Relaxed structures from a DFT study of one HCl molecule in phosphosilicate glass with one P to eight Si (modelled as Si32P4O74)

They can include metastable forms, forms that only their symmetry keeps from distorting, and reference structures, such as a clean host or a free molecule. Many lattices were held, and may come from another functional. Learned potentials proposed many of the starting structures, and made any amorphous part.

A cell of the film with one added HCl (1 Cl, 1 H, 74 O, 4 P and 32 Si atoms), relaxed in r2SCAN+rVV10:
112
Lattice="11.5251 -0.2075 0.1174 -0.204 11.3472 0.2688 0.1155 0.2684 11.8634" pbc="T T T"
O 0.014 0.613 0.11
O 8.969 0.049 0.313
Si 1.598 0.396 0.31
O 1.068 5.921 0.296
Si 7.197 7.119 0.413
P 7.61 0.709 0.733
O 9.668 3.153 0.819
Si 3.15 2.811 1.238
O 7.881 5.898 1.213
O 1.608 10.278 1.235
O 2.129 1.553 1.308
O 7.308 8.438 1.371
O 6.481 10.914 1.465
O 2.447 4.184 1.731
Si 1.894 5.691 1.657
O 3.1 6.778 1.726
O 7.948 1.529 2.027
O 4.792 8.92 1.959
Si 9.087 2.708 2.238
Si 6.312 9.438 2.163
O 4.352 2.537 2.301
O 0.051 8.45 2.519
Si 1.214 9.573 2.628
Si 8.36 5.606 2.721
Si 3.72 7.929 2.676
O 8.429 3.991 2.942
O 0.844 5.92 2.85
O 9.787 6.299 2.92
O 10.25 2.092 3.158
O 2.523 8.854 3.249
Si 11.248 6.809 3.335
O 0.762 10.767 3.617
O 6.644 9.681 3.72
O 7.273 6.11 3.822
Si 4.661 2.83 3.86
O 4.445 7.206 3.915
O 5.422 4.238 4.024
O 5.624 1.703 4.478
O 0.85 2.92 4.458
Si 10.871 2.081 4.647
O 3.266 2.757 4.719
Si 6.463 5.148 4.865
O 11.293 6.928 4.931
O 11.017 0.546 5.153
Si 0.445 10.96 5.175
Si 6.618 9.668 5.343
P 2.01 3.367 5.425
Si 4.696 7.304 5.5
O 9.975 3.009 5.613
O 1.955 0.108 5.74
O 7.57 4.331 5.695
O 2.084 4.795 5.668
O 8.111 9.259 5.803
O 0.039 9.549 5.825
Si 6.244 1.268 5.913
O 5.569 6.01 5.91
O 5.549 8.6 5.87
O 7.756 1.799 6.117
O 6.149 11.02 6.074
O 3.253 7.513 6.206
Si 8.534 3.196 6.326
Si 11.339 7.776 6.27
O 1.784 2.49 6.726
O 9.9 7.7 6.994
Si 1.793 0.901 7.145
O 5.297 1.892 7.083
O 0.989 7.372 7.087
Si 8.828 8.902 7.202
P 2.475 7.262 7.525
O 9.528 10.262 7.742
O 0.415 0.432 7.862
O 8.801 3.618 7.861
O 2.964 0.563 8.169
O 2.883 6.082 8.263
O 7.763 8.408 8.284
O 2.707 8.593 8.359
Si 5.173 2.482 8.599
O 7.602 5.817 8.715
Si 10.683 10.494 8.826
O 3.842 3.384 8.865
O 6.434 3.413 8.924
Si 7.807 4.241 8.988
Cl 7.592 0.264 9.076
O 11.271 8.965 9.07
Si 7.285 7.285 9.307
O 5.68 7.446 9.461
Si 3.604 0.385 9.649
O 4.94 1.27 9.662
O 0.602 7.034 9.806
Si 2.911 8.889 9.957
O 3.828 10.188 10.119
H 7.252 0.998 10.152
Si 3.49 4.151 10.246
O 1.946 4.615 10.235
P 0.122 8.453 10.304
O 10.227 10.942 10.285
O 10.175 2.134 10.486
O 8.448 4.116 10.458
O 4.56 5.31 10.532
O 1.459 9.21 10.638
O 10.95 4.677 10.729
Si 0.818 5.655 10.693
Si 4.858 6.855 10.723
O 2.487 0.756 10.756
O 7.936 7.518 10.786
O 3.475 7.666 10.805
Si 9.828 3.598 11.078
Si 10.343 0.686 11.17
O 7.131 1.792 11.53
O 10.667 8.247 11.49
O 3.718 3.2 11.561
O 5.735 7.056 12.069

A cell of the film with one added HCl (1 Cl, 1 H, 74 O, 4 P and 32 Si atoms), relaxed in r2SCAN+rVV10:
112
Lattice="11.5251 -0.2075 0.1174 -0.204 11.3472 0.2688 0.1155 0.2684 11.8634" pbc="T T T"
O 5.638 6.716 0.223
Si 1.637 0.351 0.252
O 1.118 5.978 0.329
O 9.018 0.125 0.355
Si 7.21 7.086 0.442
P 7.627 0.755 0.761
O 9.579 3.168 0.836
Si 3.121 2.783 1.222
O 7.905 5.877 1.246
O 1.593 10.246 1.223
O 2.076 1.541 1.265
O 7.3 8.412 1.39
O 6.526 10.909 1.458
O 2.437 4.159 1.747
Si 1.918 5.683 1.688
O 3.144 6.744 1.757
O 4.79 8.931 1.912
O 7.981 1.485 2.124
O 4.363 2.476 2.228
Si 6.311 9.446 2.152
Si 9.087 2.696 2.272
O 0.049 8.453 2.611
Si 1.222 9.574 2.639
Si 3.744 7.938 2.663
Si 8.366 5.578 2.76
O 0.867 5.92 2.881
O 8.431 3.97 2.999
O 9.792 6.28 2.96
O 10.336 2.143 3.127
O 2.54 8.849 3.238
Si 11.254 6.788 3.381
O 0.823 10.809 3.604
O 6.581 9.665 3.73
Si 4.665 2.773 3.786
O 7.255 6.066 3.847
O 4.498 7.246 3.901
O 5.327 4.23 3.973
O 5.7 1.72 4.426
O 0.843 3.032 4.538
Si 10.891 2.134 4.642
O 3.244 2.549 4.585
Si 6.394 5.092 4.839
O 11.286 6.845 4.987
O 11.063 0.603 5.142
Si 0.417 10.958 5.147
P 2.127 3.277 5.407
Si 6.561 9.662 5.352
Si 4.698 7.284 5.491
O 9.885 2.99 5.557
O 7.44 4.202 5.67
O 2.431 4.673 5.662
O 8.059 9.289 5.819
O 11.363 9.35 5.775
Si 6.217 1.262 5.891
O 5.528 5.966 5.898
O 5.546 8.562 5.923
O 6.039 11.007 6.072
O 1.703 11.294 6.085
O 7.743 1.7 6.205
O 3.235 7.496 6.162
Si 11.261 7.812 6.245
Si 8.472 3.14 6.313
O 1.913 2.379 6.689
O 5.263 1.944 7.027
O 9.852 7.727 7.017
O 0.989 7.649 7.083
Si 1.813 0.818 7.179
Si 8.793 8.947 7.211
P 2.446 7.332 7.477
Cl -0.003 4.686 7.683
O 9.51 10.318 7.692
O 8.745 3.608 7.831
H 1.253 5.076 7.762
O 0.415 0.468 7.935
O 2.99 0.459 8.193
O 2.659 6.059 8.159
O 7.765 8.483 8.35
O 2.864 8.565 8.355
Si 5.17 2.504 8.563
O 7.612 5.86 8.677
Si 10.611 10.563 8.829
O 3.798 3.33 8.886
O 6.4 3.471 8.886
Si 7.791 4.277 8.961
O 11.21 9.054 9.142
Si 7.304 7.306 9.327
O 5.075 1.212 9.549
O 5.697 7.454 9.495
Si 3.729 0.334 9.634
O 0.58 7.114 9.865
Si 3 8.882 9.956
O 3.971 10.14 10.117
Si 3.455 4.147 10.246
O 9.928 11.07 10.176
O 1.928 4.674 10.255
P 0.161 8.555 10.349
O 8.448 4.174 10.422
O 10.209 2.224 10.501
O 4.55 5.301 10.461
O 1.539 9.289 10.555
Si 0.802 5.718 10.741
Si 4.875 6.826 10.74
O 2.673 0.713 10.79
O 7.956 7.497 10.815
O 3.489 7.641 10.828
O 10.918 4.779 10.901
Si 10.31 0.743 11.125
Si 9.799 3.662 11.11
O 7.158 1.885 11.612
O 3.69 3.206 11.551
O 10.786 8.425 11.602
O 0.197 0.789 11.743

A cell of the film with one added HCl (1 Cl, 1 H, 74 O, 4 P and 32 Si atoms), relaxed in r2SCAN+rVV10:
112
Lattice="11.5251 -0.2075 0.1174 -0.204 11.3472 0.2688 0.1155 0.2684 11.8634" pbc="T T T"
O 11.5 0.363 0.134
O 8.916 0.117 0.313
Si 1.55 0.418 0.298
O 1.089 5.922 0.286
Si 7.218 7.144 0.367
P 7.567 0.807 0.756
O 9.683 3.146 0.813
O 7.901 5.949 1.206
O 1.588 10.315 1.24
O 2.031 1.607 1.284
Si 3.122 2.81 1.266
O 7.321 8.498 1.279
O 6.441 10.986 1.47
O 2.471 4.21 1.749
Si 1.907 5.71 1.652
O 3.103 6.806 1.712
O 4.81 8.934 1.927
O 7.992 1.519 2.11
Si 6.328 9.481 2.102
Si 9.11 2.719 2.243
O 4.276 2.477 2.365
O 0.066 8.474 2.526
Si 1.225 9.598 2.634
Si 8.371 5.631 2.71
Si 3.738 7.955 2.655
O 0.846 5.936 2.835
O 8.46 4.02 2.925
O 9.788 6.339 2.932
O 10.308 2.141 3.15
O 2.549 8.889 3.232
Si 11.259 6.83 3.331
O 0.779 10.784 3.635
O 6.68 9.668 3.666
O 7.271 6.109 3.812
Si 4.648 2.82 3.9
O 4.445 7.216 3.894
O 5.416 4.232 4
O 5.641 1.714 4.514
O 0.879 2.905 4.497
Si 10.886 2.095 4.649
O 3.292 2.768 4.824
Si 6.461 5.138 4.844
O 11.334 6.935 4.926
O 10.999 0.553 5.152
Si 0.432 10.97 5.186
Si 6.665 9.649 5.284
P 2.009 3.366 5.49
Si 4.714 7.312 5.476
O 9.976 3.018 5.607
O 7.556 4.304 5.677
O 2.058 4.795 5.731
O 8.154 9.207 5.733
O 1.925 0.119 5.775
O 5.577 8.605 5.826
O 0.026 9.557 5.831
Si 6.278 1.242 5.925
O 5.568 6.006 5.886
O 6.231 11.004 6.036
O 7.776 1.791 6.194
O 3.281 7.53 6.204
Si 8.543 3.205 6.333
Si 11.363 7.776 6.267
O 1.755 2.488 6.789
O 9.931 7.673 6.994
O 5.322 1.793 7.125
O 1.016 7.386 7.087
Si 1.746 0.894 7.186
Si 8.822 8.847 7.155
P 2.501 7.265 7.519
O 9.459 10.222 7.741
O 0.362 0.416 7.894
O 8.832 3.651 7.857
O 2.921 0.537 8.201
O 7.727 8.284 8.164
O 2.908 6.085 8.255
O 2.723 8.593 8.366
Si 5.22 2.404 8.634
O 7.466 5.752 8.686
Si 10.605 10.481 8.829
O 3.906 3.33 8.912
O 6.518 3.271 8.945
Si 7.814 4.214 8.996
O 11.228 8.974 9.106
Si 7.244 7.24 9.263
O 5.65 7.477 9.454
Si 3.581 0.37 9.667
O 4.973 1.169 9.664
O 0.595 7.032 9.808
Si 2.893 8.859 9.969
O 3.812 10.166 10.15
H 5.775 10.373 10.059
Cl 7.053 10.517 10.098
O 2 4.621 10.234
O 10.023 10.968 10.233
Si 3.538 4.129 10.274
P 0.104 8.443 10.321
O 10.135 2.149 10.447
O 8.485 4.193 10.453
O 4.608 5.296 10.53
O 1.447 9.204 10.642
O 11.001 4.641 10.727
Si 0.851 5.644 10.685
Si 4.862 6.85 10.723
O 7.943 7.448 10.725
O 2.492 0.775 10.774
O 3.459 7.634 10.811
Si 10.261 0.702 11.142
Si 9.834 3.609 11.076
O 10.662 8.236 11.518
O 3.743 3.196 11.603
O 7.102 1.99 11.653
O 5.748 7.079 12.054

A cell of the film with one added HCl (1 Cl, 1 H, 74 O, 4 P and 32 Si atoms), relaxed in r2SCAN+rVV10:
112
Lattice="11.5251 -0.2075 0.1174 -0.204 11.3472 0.2688 0.1155 0.2684 11.8634" pbc="T T T"
Si 1.623 0.34 0.247
O 8.965 0.151 0.262
O 1.051 5.951 0.343
Si 7.175 7.114 0.441
P 7.593 0.781 0.727
O 9.691 3.181 0.811
O 2.006 1.561 1.246
Si 3.085 2.777 1.25
O 7.862 5.894 1.238
O 1.645 10.26 1.244
O 7.29 8.435 1.394
O 6.522 10.934 1.484
O 2.421 4.166 1.746
Si 1.887 5.678 1.69
O 3.1 6.756 1.75
O 4.792 8.907 1.874
H 9.765 9.427 2.015
O 7.989 1.546 2.056
Si 9.13 2.716 2.234
Si 6.292 9.464 2.164
O 4.259 2.456 2.332
O 0.186 8.406 2.53
Si 8.39 5.614 2.734
Si 3.77 7.917 2.656
Si 1.31 9.567 2.656
O 0.844 5.87 2.897
O 9.803 6.358 2.88
O 8.507 4.008 2.96
O 10.319 2.107 3.131
Cl 9.396 9.99 3.112
Si 11.275 6.797 3.349
O 2.619 8.861 3.279
O 0.898 10.764 3.652
O 6.436 9.669 3.76
Si 4.643 2.814 3.859
O 7.308 6.086 3.855
O 4.518 7.202 3.889
O 5.403 4.234 3.955
O 5.653 1.722 4.473
O 0.866 2.916 4.496
Si 10.891 2.064 4.636
O 3.285 2.752 4.779
Si 6.448 5.107 4.84
O 11.268 6.914 4.942
O 11.048 0.527 5.133
Si 0.488 10.95 5.186
Si 6.485 9.65 5.378
P 2.019 3.36 5.469
Si 4.667 7.256 5.491
O 9.944 2.949 5.595
O 7.51 4.227 5.669
O 2.087 4.788 5.704
O 1.962 0.102 5.799
O 7.985 9.238 5.816
O 0.063 9.539 5.823
Si 6.217 1.266 5.922
O 5.554 5.965 5.891
O 5.449 8.569 5.954
O 3.184 7.402 6.139
O 6.041 11.011 6.116
O 7.746 1.722 6.208
Si 8.514 3.143 6.325
Si 11.311 7.779 6.271
O 1.784 2.489 6.772
O 9.859 7.729 6.969
O 5.278 1.939 7.067
O 0.939 7.358 7.11
Si 1.792 0.902 7.196
Si 8.778 8.922 7.179
P 2.44 7.214 7.49
O 9.504 10.299 7.635
O 8.807 3.625 7.841
O 0.403 0.449 7.912
O 2.973 0.563 8.206
O 2.833 6.048 8.257
O 7.786 8.461 8.349
O 2.734 8.559 8.287
Si 5.199 2.49 8.603
O 7.644 5.847 8.704
Si 10.595 10.54 8.783
O 3.839 3.328 8.93
O 6.446 3.448 8.891
Si 7.826 4.263 8.973
O 11.186 9.03 9.117
Si 7.307 7.296 9.33
O 5.698 7.434 9.469
Si 3.722 0.344 9.629
O 5.089 1.191 9.577
O 0.583 7.122 9.874
Si 2.954 8.877 9.877
O 3.933 10.133 10.022
O 9.902 11.056 10.124
Si 3.481 4.144 10.282
O 1.95 4.664 10.28
P 0.149 8.564 10.339
O 8.465 4.135 10.442
O 10.26 2.209 10.466
O 4.569 5.295 10.525
O 1.519 9.308 10.538
O 10.943 4.76 10.732
Si 0.821 5.716 10.725
Si 4.854 6.842 10.718
O 2.678 0.705 10.801
O 7.941 7.515 10.821
O 3.461 7.647 10.761
Si 10.304 0.721 11.078
Si 9.85 3.647 11.075
O 7.078 1.891 11.591
O 3.704 3.196 11.592
O 10.77 8.45 11.591
O 0.174 0.701 11.721
O 5.717 7.046 12.071

A cell of the film with one added HCl (1 Cl, 1 H, 74 O, 4 P and 32 Si atoms), relaxed in r2SCAN+rVV10:
112
Lattice="11.5251 -0.2075 0.1174 -0.204 11.3472 0.2688 0.1155 0.2684 11.8634" pbc="T T T"
Si 1.635 0.377 0.153
O 1.061 6.04 0.266
O 9.168 0.158 0.373
Si 7.206 6.937 0.447
Cl 4.615 0.215 0.672
P 7.748 0.643 0.802
O 9.646 3.195 0.816
O 1.947 1.6 1.172
Si 3.019 2.82 1.212
O 7.832 5.673 1.227
O 1.64 10.294 1.182
H 3.669 10.626 1.406
O 7.381 8.195 1.468
Si 1.859 5.723 1.625
O 6.914 10.697 1.612
O 2.28 4.182 1.667
O 3.142 6.718 1.717
O 4.903 8.807 1.914
O 8.028 1.505 2.099
Si 9.151 2.695 2.25
Si 6.438 9.274 2.215
O 4.155 2.603 2.353
O 0.063 8.502 2.531
Si 3.778 7.881 2.639
Si 1.255 9.594 2.585
Si 8.388 5.547 2.736
O 0.838 5.984 2.834
O 9.774 6.349 2.818
O 8.548 3.957 3.044
O 10.376 2.087 3.096
O 2.596 8.869 3.136
Si 11.219 6.85 3.302
O 0.863 10.786 3.6
O 7.317 6.074 3.842
O 6.582 9.493 3.799
Si 4.608 2.862 3.871
O 4.465 7.193 3.917
O 5.431 4.242 3.991
O 5.589 1.705 4.419
O 0.886 2.871 4.487
Si 10.901 2.046 4.617
O 3.296 2.836 4.85
Si 6.472 5.122 4.863
O 11.204 6.917 4.902
O 11.011 0.502 5.105
Si 0.469 10.947 5.145
Si 6.525 9.603 5.407
P 1.983 3.384 5.49
Si 4.664 7.261 5.511
O 9.962 2.946 5.572
O 1.935 0.126 5.746
O 7.546 4.272 5.704
O 1.962 4.815 5.719
Si 6.21 1.265 5.85
O 0.072 9.521 5.766
O 5.578 5.989 5.905
O 7.999 9.17 5.881
O 5.426 8.584 5.981
O 6.077 11.01 6.044
O 7.741 1.736 6.096
O 3.182 7.389 6.147
Si 11.313 7.765 6.239
Si 8.528 3.134 6.298
O 1.762 2.502 6.785
O 5.296 1.945 7.013
O 9.897 7.713 6.999
O 0.941 7.343 7.071
Si 1.796 0.904 7.16
Si 8.821 8.9 7.228
P 2.428 7.199 7.487
O 9.534 10.304 7.61
O 8.806 3.542 7.838
O 0.422 0.465 7.909
O 3.023 0.529 8.097
O 2.819 6.03 8.25
O 2.717 8.541 8.286
O 7.878 8.453 8.441
Si 5.18 2.496 8.546
O 7.692 5.813 8.654
Si 10.606 10.565 8.771
O 3.808 3.315 8.883
O 6.416 3.462 8.854
Si 7.825 4.226 8.945
O 11.218 9.066 9.097
Si 7.366 7.239 9.343
O 5.079 1.198 9.519
O 5.758 7.41 9.462
Si 3.709 0.351 9.56
O 0.559 7.112 9.792
Si 2.953 8.869 9.873
O 3.907 10.143 10.002
O 9.861 11.091 10.082
Si 3.443 4.149 10.228
O 1.904 4.655 10.247
P 0.14 8.547 10.303
O 8.425 4.091 10.431
O 4.547 5.291 10.435
O 10.27 2.234 10.463
O 2.57 0.755 10.628
O 1.519 9.256 10.556
Si 0.791 5.73 10.682
Si 4.881 6.817 10.686
O 3.511 7.659 10.749
O 10.898 4.792 10.753
O 7.991 7.361 10.844
Si 10.34 0.735 11.039
Si 9.822 3.656 11.081
O 10.737 8.404 11.533
O 0.211 0.685 11.62
O 7.149 1.637 11.627
O 3.68 3.242 11.566
O 5.737 6.955 12.052

A cell of the film with one added HCl (1 Cl, 1 H, 74 O, 4 P and 32 Si atoms), relaxed in r2SCAN+rVV10:
112
Lattice="11.5251 -0.2075 0.1174 -0.204 11.3472 0.2688 0.1155 0.2684 11.8634" pbc="T T T"
O 5.574 6.785 0.24
Si 1.548 0.384 0.346
O 11.49 0.392 0.258
O 1.019 5.893 0.337
O 8.93 0.027 0.38
Si 7.155 7.111 0.437
P 7.563 0.696 0.765
O 9.633 3.155 0.859
O 2.082 1.543 1.341
Si 3.111 2.794 1.278
O 7.828 5.894 1.253
O 1.561 10.267 1.271
O 7.27 8.441 1.379
O 6.427 10.911 1.512
Si 1.85 5.671 1.696
O 2.412 4.168 1.775
O 3.053 6.761 1.765
O 4.752 8.898 1.99
O 7.892 1.536 2.052
Si 6.27 9.424 2.187
O 4.308 2.509 2.346
Si 9.041 2.702 2.271
O 0.015 8.431 2.552
Si 3.679 7.913 2.712
Si 1.174 9.557 2.663
Si 8.314 5.597 2.758
O 0.798 5.897 2.888
O 8.385 3.983 2.979
O 9.742 6.29 2.952
O 10.199 2.076 3.192
O 2.486 8.844 3.283
Si 11.205 6.792 3.369
O 6.609 9.647 3.745
O 0.717 10.749 3.654
Si 4.617 2.818 3.902
O 7.234 6.094 3.87
O 4.4 7.19 3.953
O 5.363 4.236 4.051
O 5.603 1.715 4.532
O 0.801 2.898 4.498
Si 10.82 2.06 4.681
O 3.221 2.731 4.762
Si 6.413 5.128 4.902
O 11.249 6.911 4.964
O 10.965 0.524 5.185
Si 0.397 10.941 5.211
Si 6.582 9.643 5.367
P 1.963 3.343 5.465
Si 4.655 7.288 5.538
O 9.918 2.983 5.647
O 7.505 4.285 5.728
O 2.039 4.771 5.706
O 8.075 9.236 5.828
O 5.525 5.993 5.95
O 5.511 8.582 5.904
O -0.008 9.53 5.862
Si 6.204 1.244 5.962
O 1.7 11.437 6.047
O 6.112 11.001 6.085
O 7.712 1.766 6.224
O 3.214 7.502 6.247
Si 11.297 7.757 6.305
Si 8.486 3.174 6.375
O 1.734 2.467 6.767
O 9.861 7.677 7.03
O 5.244 1.839 7.136
O 0.948 7.353 7.121
Si 1.74 0.878 7.186
Si 8.783 8.875 7.23
P 2.432 7.246 7.564
O 9.469 10.237 7.782
O 0.361 0.405 7.9
O 8.771 3.623 7.901
O 2.91 0.539 8.21
O 2.84 6.065 8.298
O 7.711 8.36 8.295
O 2.655 8.576 8.402
Si 5.129 2.449 8.643
O 7.498 5.78 8.748
O 3.818 3.379 8.902
Si 10.624 10.472 8.866
O 6.425 3.328 8.963
Si 7.761 4.216 9.031
O 11.211 8.944 9.117
Si 7.221 7.258 9.334
O 5.621 7.453 9.498
Cl 7.143 11.133 9.59
Si 3.547 0.361 9.691
O 4.88 1.25 9.712
O 0.548 7.012 9.848
Si 2.854 8.866 10.002
H 7.099 0.73 10.226
O 3.767 10.165 10.169
Si 3.463 4.14 10.286
O 1.921 4.606 10.274
P 0.065 8.429 10.348
O 10.155 10.935 10.316
O 10.096 2.11 10.529
O 8.41 4.125 10.499
O 4.538 5.297 10.566
Si 0.78 5.631 10.73
O 1.401 9.188 10.682
O 2.431 0.746 10.791
O 10.924 4.634 10.753
Si 4.811 6.847 10.761
O 7.89 7.481 10.806
O 3.416 7.638 10.846
Si 9.782 3.583 11.117
Si 10.285 0.665 11.216
O 7.1 1.756 11.539
O 10.61 8.223 11.534
O 3.686 3.189 11.603

A cell of the film with one added HCl (1 Cl, 1 H, 74 O, 4 P and 32 Si atoms), relaxed in r2SCAN+rVV10:
112
Lattice="11.5615 0.1275 0.0346 0.1273 11.7925 -0.2104 0.0342 -0.2102 11.7808" pbc="T T T"
O 4.899 10.432 0.203
O 9.934 3.671 0.319
O 9.458 8.493 0.417
O 1.71 10.801 0.904
O 3.718 3.747 1.311
O 11.079 6.686 1.351
O 1.564 5.247 1.55
Si 4.99 9.696 1.61
Si 9.805 7.67 1.748
O 5.728 8.259 1.69
Si 9.821 3.518 1.917
O 3.918 6.369 2.068
Si 3.081 4.992 2.151
O 8.642 6.695 2.245
O 3.517 9.407 2.202
O 8.365 4.072 2.339
P 0.283 5.667 2.36
Si 2.163 10.27 2.35
O 10.019 2.017 2.451
O 11.014 4.458 2.507
O 5.801 10.81 2.49
Si 5.284 7.011 2.646
O 6.317 5.769 2.687
O 10.533 11.232 2.782
Si 7.876 5.488 2.97
O 10.149 8.615 2.978
O 0.98 9.4 2.983
O 2.552 11.506 3.303
Si 11.019 9.845 3.485
Si 10.361 0.928 3.607
O 2.926 4.657 3.708
O 0.512 6.291 3.653
O 7.976 10.124 3.651
P 6.691 10.799 3.762
O 5.186 7.638 4.147
O 0.266 1.099 4.171
O 2.686 2.188 4.194
O 6.643 0.54 4.297
Si 1.843 0.849 4.473
O 8.168 5.387 4.554
O 9.235 1.011 4.777
Si 2.371 3.641 4.815
O 5.754 10.181 4.86
O 10.992 10.053 5.092
Si 7.729 1.323 5.239
O 7.465 2.91 5.2
O 0.806 3.709 5.193
Si 5.554 8.629 5.365
Si 8.339 4.216 5.661
O 9.88 3.793 5.787
O 1.787 9.1 5.805
O 2.051 0.485 6.034
O 2.861 6.597 6.146
O 6.89 8.142 6.127
O 3.164 3.933 6.19
Si 11.327 3.466 6.413
O 4.337 8.726 6.407
Si 0.356 9.658 6.355
Si 2.835 8.159 6.59
O 7.336 0.719 6.727
O 5.158 5.412 6.835
O 11.536 1.944 6.928
Si 3.541 5.326 6.894
O 7.731 4.81 7.029
Si 1.045 0.677 7.299
O 11.31 8.643 7.33
O 0.474 11.01 7.258
O 9.041 7.497 7.536
Si 7.512 7.97 7.602
O 0.07 4.276 7.65
Si 6.425 5.298 7.815
O 8.861 2.285 7.926
P 7.847 1.254 8.111
O 2.404 8.254 8.134
O 3.061 5.335 8.42
O 6.683 6.803 8.394
Si 10.375 7.878 8.365
O 7.427 9.316 8.454
O 1.9 1.125 8.604
O 8.222 -0.044 8.878
O 6.583 1.779 8.897
O 11.04 6.554 8.96
O 6.141 4.342 9.077
Si 11.338 4.992 9.139
Si 7.56 10.553 9.462
O 10.075 8.809 9.636
Si 2.654 8.457 9.698
O 10.053 4.259 9.826
O 4.153 9.065 9.841
O 6.063 11.002 9.789
Si 2.54 5.469 9.932
Si 6.535 3.052 9.95
O 1.085 4.755 10.05
H 6.836 6.611 10.131
O 3.621 11.626 10.089
Si 2.288 0.895 10.161
O 10.069 1.71 10.314
O 1.555 9.451 10.323
O 2.506 7.013 10.405
Si 4.684 10.481 10.42
P 9.562 3.025 10.657
O 7.99 3.183 10.667
O 8.348 10.233 10.831
O 0.996 0.265 10.889
O 2.797 2.239 10.905
O 3.61 4.731 10.863
O 5.393 2.796 11.06
Si 9.732 9.42 11.083
Si 0.925 10.585 11.3
Cl 7.138 6.298 11.355
Si 3.893 3.278 11.489
O 10.929 10.383 11.562

A cell of the film with one added HCl (1 Cl, 1 H, 74 O, 4 P and 32 Si atoms), relaxed in r2SCAN+rVV10:
112
Lattice="11.5615 0.1275 0.0346 0.1273 11.7925 -0.2104 0.0342 -0.2102 11.7808" pbc="T T T"
O 10.912 10.473 -0.133
O 9.298 8.412 0.248
O 5.029 10.478 0.239
O 10.02 3.227 0.348
O 1.827 10.597 0.874
O 3.566 3.936 1.191
O 10.799 6.532 1.254
O 1.449 5.459 1.471
O 5.684 8.154 1.538
Si 9.676 7.69 1.64
Si 5.155 9.688 1.613
Si 9.81 3.442 1.924
Cl 4.681 1.317 1.961
O 8.424 4.232 2.139
Si 2.926 5.11 2.099
O 3.817 6.446 2.131
P 0.122 5.66 2.283
O 8.459 6.892 2.312
O 11.083 4.332 2.427
O 3.732 9.609 2.381
Si 2.259 10.279 2.391
O 6.304 10.545 2.392
O 6.245 5.694 2.59
Si 5.264 6.984 2.593
O 9.828 2.022 2.662
O 10.246 8.723 2.69
H 3.93 1.882 2.85
Si 7.825 5.532 2.902
O 10.698 11.284 2.899
O 1.107 9.36 3.025
O 2.407 11.607 3.286
Si 11.117 9.807 3.458
O 2.67 4.672 3.611
O 0.229 6.316 3.576
Si 10.35 0.947 3.759
P 6.958 10.712 3.783
O 8.275 10.113 3.939
O 5.291 7.633 4.085
O 6.783 0.473 4.223
O 2.676 2.236 4.246
O 0.23 1.293 4.265
Si 1.783 0.917 4.527
O 8.123 5.339 4.473
Si 2.351 3.711 4.846
O 5.886 10.147 4.773
O 9.276 0.938 4.976
O 7.472 2.885 5.141
O 11.025 9.831 5.076
Si 7.735 1.304 5.263
Si 5.658 8.615 5.311
O 0.861 3.768 5.445
Si 8.298 4.215 5.633
O 9.856 3.805 5.754
O 1.898 9.162 5.81
O 3.382 4.051 6.035
O 2.002 0.525 6.075
O 3.002 6.668 6.099
O 6.961 8.079 6.083
O 4.45 8.797 6.345
Si 0.415 9.582 6.341
Si 11.243 3.46 6.514
Si 2.963 8.222 6.569
O 7.193 0.76 6.729
Si 3.537 5.378 6.93
O 11.468 1.932 7.003
O 7.639 4.849 6.96
O 0.403 10.969 7.2
Si 0.97 0.646 7.338
O 5.097 5.487 7.288
O 9.173 7.586 7.417
O 11.531 8.527 7.368
Si 7.633 8.019 7.548
O 11.349 4.365 7.83
O 8.688 2.405 7.861
Si 6.535 5.397 7.997
P 7.705 1.35 8.088
O 2.596 8.289 8.123
O 2.643 5.28 8.258
O 7.56 9.44 8.284
Si 10.449 7.892 8.353
O 6.9 6.901 8.462
O 1.828 1.018 8.662
O 8.142 0.111 8.906
O 6.441 1.879 8.875
O 10.941 6.562 9.095
O 6.478 4.483 9.324
Si 11.177 4.99 9.279
Si 7.563 10.597 9.388
O 10.125 8.913 9.55
Si 2.661 8.412 9.71
O 6.032 10.915 9.714
Si 2.392 5.406 9.841
O 10.247 1.786 9.987
Si 6.572 3.054 10.036
O 4.139 8.985 10.037
O 9.898 4.336 10.07
O 0.957 4.704 10.14
O 3.606 11.559 10.126
Si 2.258 0.819 10.213
O 2.426 6.944 10.338
O 1.509 9.397 10.258
Si 4.696 10.44 10.467
P 9.599 2.901 10.649
O 3.586 4.649 10.591
O 8.02 2.877 10.776
O 8.374 10.287 10.752
O 2.78 2.184 10.91
O 0.992 0.19 10.997
Si 9.718 9.413 11.022
O 5.379 2.851 11.098
Si 0.943 10.475 11.333
Si 3.84 3.292 11.423
